Relaxed surfaces of PdGeSb (Pbca)

Miller indices refer to the conventional cell with roughly a = 6.5 Å, b = 6.5 Å, c = 11.5 Å. A slab's termination, or an adsorbate's site, needn't be the most stable one. Unless it was free, the lattice is the bulk crystal's, which may come from another functional.

A (001) slab with CO added as an adsorbate (1 C, 8 Ge, 1 O, 8 Pd and 8 Sb atoms), relaxed in RPBE with the first 16 atoms held:
26
Lattice="6.5943 0 0 0 6.6784 0 0 0 24.0996" pbc="T T F"
Ge 1 1.823 6.236
Ge 2.297 5.162 6.236
Pd 3.24 0.784 6.456
Pd 0.058 4.123 6.456
Sb 4.14 3.265 6.873
Sb 5.752 6.604 6.873
Sb 0.824 3.277 8.914
Sb 2.473 6.616 8.914
Pd 6.557 0.757 9.431
Pd 3.335 4.096 9.431
Ge 4.282 1.785 9.871
Ge 5.61 5.124 9.871
Ge 0.985 1.554 11.728
Ge 2.313 4.893 11.728
Pd 3.26 2.582 12.169
Pd 0.038 5.921 12.169
Sb 5.76 3.412 12.622
Sb 4.117 0.034 12.83
Sb 0.893 0.19 14.629
Sb 2.437 3.531 14.654
Pd 6.577 2.636 15.128
Ge 4.318 1.699 15.259
Ge 5.701 4.943 15.269
Pd 3.382 5.993 15.422
C 3.102 5.922 17.367
O 2.947 5.855 18.508

A (001) slab with CO added as an adsorbate (1 C, 8 Ge, 1 O, 8 Pd and 8 Sb atoms), relaxed in RPBE with the first 16 atoms held:
26
Lattice="6.5943 0 0 0 6.6784 0 0 0 24.0996" pbc="T T F"
Ge 1 1.823 6.236
Ge 2.297 5.162 6.236
Pd 3.24 0.784 6.456
Pd 0.058 4.123 6.456
Sb 4.14 3.265 6.873
Sb 5.752 6.604 6.873
Sb 0.824 3.277 8.914
Sb 2.473 6.616 8.914
Pd 6.557 0.757 9.431
Pd 3.335 4.096 9.431
Ge 4.282 1.785 9.871
Ge 5.61 5.124 9.871
Ge 0.985 1.554 11.728
Ge 2.313 4.893 11.728
Pd 3.26 2.582 12.169
Pd 0.038 5.921 12.169
Sb 4.117 0.067 12.726
Sb 5.796 3.382 12.665
Sb 0.736 0.087 14.728
Sb 2.362 3.43 14.718
Pd 6.449 2.59 15.192
Pd 3.248 5.91 15.211
Ge 4.209 1.532 15.344
Ge 5.506 4.9 15.648
C 5.833 5.209 17.66
O 6.028 5.313 18.793

A (001) slab with CO2H added as an adsorbate (1 C, 8 Ge, 1 H, 2 O, 8 Pd and 8 Sb atoms), relaxed in RPBE with the first 16 atoms held:
28
Lattice="6.5943 0 0 0 6.6784 0 0 0 24.0996" pbc="T T F"
Ge 1 1.823 6.236
Ge 2.297 5.162 6.236
Pd 3.24 0.784 6.456
Pd 0.058 4.123 6.456
Sb 4.14 3.265 6.873
Sb 5.752 6.604 6.873
Sb 0.824 3.277 8.914
Sb 2.473 6.616 8.914
Pd 6.557 0.757 9.431
Pd 3.335 4.096 9.431
Ge 4.282 1.785 9.871
Ge 5.61 5.124 9.871
Ge 0.985 1.554 11.728
Ge 2.313 4.893 11.728
Pd 3.26 2.582 12.169
Pd 0.038 5.921 12.169
Sb 4.1 0.068 12.698
Sb 5.771 3.395 12.724
Sb 0.914 0.062 14.716
Sb 2.587 3.353 14.735
Pd 3.437 5.913 15.133
Pd 0.032 2.534 15.158
Ge 5.664 4.834 15.32
Ge 4.393 1.528 15.736
C 4.067 1.566 17.801
O 3.392 2.399 18.373
O 4.721 0.555 18.454
H 4.527 0.665 19.411

A (001) slab with CO2H added as an adsorbate (1 C, 8 Ge, 1 H, 2 O, 8 Pd and 8 Sb atoms), relaxed in RPBE with the first 16 atoms held:
28
Lattice="6.5943 0 0 0 6.6784 0 0 0 24.0996" pbc="T T F"
Ge 1 1.823 6.236
Ge 2.297 5.162 6.236
Pd 3.24 0.784 6.456
Pd 0.058 4.123 6.456
Sb 4.14 3.265 6.873
Sb 5.752 6.604 6.873
Sb 0.824 3.277 8.914
Sb 2.473 6.616 8.914
Pd 6.557 0.757 9.431
Pd 3.335 4.096 9.431
Ge 4.282 1.785 9.871
Ge 5.61 5.124 9.871
Ge 0.985 1.554 11.728
Ge 2.313 4.893 11.728
Pd 3.26 2.582 12.169
Pd 0.038 5.921 12.169
Sb 4.128 0.065 12.651
Sb 5.788 3.377 12.767
Sb 0.84 0.166 14.687
Sb 2.414 3.511 14.686
Pd 3.341 5.971 15.135
Ge 4.238 1.606 15.296
Pd 6.512 2.656 15.345
Ge 5.587 4.965 15.383
C 0.128 2.401 17.435
O 1.254 3.009 17.946
O 5.954 1.787 18.153
H 1.257 2.814 18.911

A (001) slab with CO2H added as an adsorbate (1 C, 8 Ge, 1 H, 2 O, 8 Pd and 8 Sb atoms), relaxed in RPBE with the first 16 atoms held:
28
Lattice="6.5943 0 0 0 6.6784 0 0 0 24.0996" pbc="T T F"
Ge 1 1.823 6.236
Ge 2.297 5.162 6.236
Pd 3.24 0.784 6.456
Pd 0.058 4.123 6.456
Sb 4.14 3.265 6.873
Sb 5.752 6.604 6.873
Sb 0.824 3.277 8.914
Sb 2.473 6.616 8.914
Pd 6.557 0.757 9.431
Pd 3.335 4.096 9.431
Ge 4.282 1.785 9.871
Ge 5.61 5.124 9.871
Ge 0.985 1.554 11.728
Ge 2.313 4.893 11.728
Pd 3.26 2.582 12.169
Pd 0.038 5.921 12.169
Sb 5.781 3.405 12.634
Sb 4.106 0.033 12.748
Sb 0.828 0.183 14.718
Sb 2.395 3.546 14.665
Pd 6.503 2.66 15.141
Ge 4.245 1.67 15.254
Pd 3.37 6.011 15.306
Ge 5.631 4.959 15.528
C 3.746 5.715 17.344
O 4.853 5.251 17.717
O 2.83 6.026 18.291
H 3.23 5.806 19.165

A (001) slab (8 Ge, 8 Pd and 8 Sb atoms), relaxed in RPBE with the first 16 atoms held:
24
Lattice="6.5943 0 0 0 6.6784 0 0 0 24.0996" pbc="T T F"
Ge 1 1.823 6.236
Ge 2.297 5.162 6.236
Pd 3.24 0.784 6.456
Pd 0.058 4.123 6.456
Sb 4.14 3.265 6.873
Sb 5.752 6.604 6.873
Sb 0.824 3.277 8.914
Sb 2.473 6.616 8.914
Pd 6.557 0.757 9.431
Pd 3.335 4.096 9.431
Ge 4.282 1.785 9.871
Ge 5.61 5.124 9.871
Ge 0.985 1.554 11.728
Ge 2.313 4.893 11.728
Pd 3.26 2.582 12.169
Pd 0.038 5.921 12.169
Sb 4.124 0.061 12.682
Sb 5.766 3.401 12.68
Sb 0.849 0.066 14.724
Sb 2.45 3.404 14.725
Pd 6.534 2.542 15.137
Pd 3.358 5.881 15.138
Ge 4.293 1.507 15.352
Ge 5.599 4.846 15.352
